Relaxed crystal structures

CaMn2PtO6 (Cmmm), relaxed in r2SCAN+U:
{"group": "Cmmm", "cell": {"a": 7.054, "b": 10.095, "c": 3.061}, "sites": [["Mn", "4e", 0.25, 0.25, 0], ["Ca", "2c", 0.5, 0, 0.5], ["Pt", "2d", 0, 0, 0.5], ["O", "8q", 0.2051, 0.132, 0.5], ["O", "4i", 0, 0.3225, 0]]}

CaCuMn2O6 (Cmmm), relaxed in r2SCAN+U:
{"group": "Cmmm", "cell": {"a": 6.982, "b": 9.949, "c": 2.967}, "sites": [["Mn", "4e", 0.25, 0.25, 0], ["Ca", "2c", 0.5, 0, 0.5], ["Cu", "2d", 0, 0, 0.5], ["O", "8q", 0.1996, 0.1306, 0.5], ["O", "4i", 0, 0.3221, 0]]}

SrCuMn2O6 (Cmmm), relaxed in r2SCAN+U:
{"group": "Cmmm", "cell": {"a": 7.046, "b": 10.212, "c": 2.987}, "sites": [["Mn", "4e", 0.25, 0.25, 0], ["Sr", "2c", 0.5, 0, 0.5], ["Cu", "2d", 0, 0, 0.5], ["O", "8q", 0.1979, 0.1322, 0.5], ["O", "4i", 0, 0.3125, 0]]}

CaMn2PdO6 (Cmmm), relaxed in r2SCAN+U:
{"group": "Cmmm", "cell": {"a": 7.054, "b": 10.052, "c": 3.018}, "sites": [["Mn", "4e", 0.25, 0.25, 0], ["Ca", "2c", 0.5, 0, 0.5], ["Pd", "2d", 0, 0, 0.5], ["O", "8q", 0.2064, 0.1323, 0.5], ["O", "4i", 0, 0.3203, 0]]}

MgMn2PdO6 (Cmmm), relaxed in r2SCAN+U:
{"group": "Cmmm", "cell": {"a": 7.059, "b": 9.716, "c": 2.971}, "sites": [["Mn", "4e", 0.25, 0.25, 0], ["Mg", "2c", 0.5, 0, 0.5], ["Pd", "2d", 0, 0, 0.5], ["O", "8q", 0.2075, 0.1308, 0.5], ["O", "4i", 0, 0.3385, 0]]}

YMn2PdO6 (Cmmm), relaxed in r2SCAN+U:
{"group": "Cmmm", "cell": {"a": 7.02, "b": 9.986, "c": 3.231}, "sites": [["Y", "2a", 0, 0, 0], ["Mn", "4f", 0.25, 0.25, 0.5], ["Pd", "2b", 0.5, 0, 0], ["O", "4j", 0, 0.1647, 0.5], ["O", "8p", 0.2086, 0.3688, 0]]}

CaNiMn2O6 (Cmmm), relaxed in r2SCAN+U:
{"group": "Cmmm", "cell": {"a": 6.921, "b": 9.849, "c": 2.988}, "sites": [["Mn", "4e", 0.25, 0.25, 0], ["Ca", "2c", 0.5, 0, 0.5], ["Ni", "2d", 0, 0, 0.5], ["O", "8q", 0.1959, 0.1297, 0.5], ["O", "4i", 0, 0.3236, 0]]}

PbCuMn2O6 (Cmmm), relaxed in r2SCAN+U:
{"group": "Cmmm", "cell": {"a": 7.082, "b": 10.278, "c": 3.006}, "sites": [["Mn", "4e", 0.25, 0.25, 0], ["Pb", "2c", 0.5, 0, 0.5], ["Cu", "2d", 0, 0, 0.5], ["O", "8q", 0.1967, 0.1322, 0.5], ["O", "4i", 0, 0.3137, 0]]}
